Relaxed crystal structures

Li2Sr6Cr2ON8 (P-1), relaxed in r2SCAN:
{"group": "P-1", "cell": {"a": 6.145, "b": 6.823, "c": 7.524, "alpha": 82.3, "beta": 75.16, "gamma": 70.02}, "sites": [["Li", "2i", 0.2744, 0.9906, 0.0912], ["Sr", "2i", 0.2009, 0.6885, 0.4665], ["Sr", "2i", 0.206, 0.6356, 0.929], ["Sr", "2i", 0.2991, 0.1197, 0.6986], ["Cr", "2i", 0.2878, 0.2875, 0.2505], ["O", "1a", 0, 0, 0], ["N", "2i", 0.0348, 0.5096, 0.2655], ["N", "2i", 0.214, 0.0696, 0.3562], ["N", "2i", 0.422, 0.2443, 0.0208], ["N", "2i", 0.4859, 0.3191, 0.3648]]}

SrSi2O2N2 (Cmc21), relaxed in r2SCAN:
{"group": "Cmc2_1", "cell": {"a": 14.098, "b": 5.181, "c": 4.736}, "sites": [["Sr", "4a", 0, 0.7356, 0.24], ["Si", "8b", 0.1968, 0.1678, 0.2959], ["N", "8b", 0.2148, 0.1379, 0.6566], ["O", "8b", 0.0898, 0.2593, 0.2328]]}

Ba3OsON4 (I4/mcm), relaxed in r2SCAN:
{"group": "I4/mcm", "cell": {"a": 7.367, "c": 12.15}, "sites": [["Ba", "4a", 0, 0, 0.25], ["Ba", "8h", 0.1791, 0.6791, 0], ["Os", "4b", 0, 0.5, 0.25], ["O", "4c", 0, 0, 0], ["N", "16l", 0.1372, 0.6372, 0.6626]]}

Ba4B2ON4 (C2/m), relaxed in r2SCAN:
{"group": "C2/m", "cell": {"a": 8.053, "b": 7.162, "c": 8.488, "beta": 114.45}, "sites": [["O", "2a", 0, 0, 0], ["Ba", "4e", 0.25, 0.25, 0], ["Ba", "4i", 0.1667, 0, 0.3598], ["B", "4i", 0.6259, 0, 0.2642], ["N", "4i", 0.8013, 0, 0.2864], ["N", "4i", 0.4571, 0, 0.2568]]}

Ba3RuON4 (I4/mcm), relaxed in r2SCAN:
{"group": "I4/mcm", "cell": {"a": 7.339, "c": 12.072}, "sites": [["Ba", "4a", 0, 0, 0.25], ["Ba", "8h", 0.1775, 0.6775, 0], ["Ru", "4b", 0, 0.5, 0.25], ["O", "4c", 0, 0, 0], ["N", "16l", 0.1369, 0.6369, 0.6627]]}

Ba3OsON4 (P63mc), relaxed in r2SCAN:
{"group": "P6_3mc", "cell": {"a": 7.85, "c": 6.404}, "sites": [["Ba", "6c", 0.1667, 0.8333, 0.25], ["O", "2a", 0, 0, -0.0006], ["Os", "2b", "1/3", "2/3", 0.6799], ["N", "2b", "1/3", "2/3", 0.9543], ["N", "6c", 0.4552, 0.5448, 0.5737]]}

Ba3ReO2N3 (C2/m), relaxed in r2SCAN:
{"group": "C2/m", "cell": {"a": 10.37, "b": 10.537, "c": 7.984, "beta": 130.48}, "sites": [["Ba", "4h", 0, 0.2398, 0.5], ["Ba", "4i", 0.1795, 0, 0.0008], ["Ba", "4g", 0, 0.3169, 0], ["Re", "4i", 0.2507, 0, 0.4993], ["O", "4e", 0.25, 0.25, 0], ["O", "4i", 0.4845, 0, 0.6805], ["N", "4i", 0.2028, 0, 0.6771], ["N", "8j", 0.1581, 0.1355, 0.324]]}
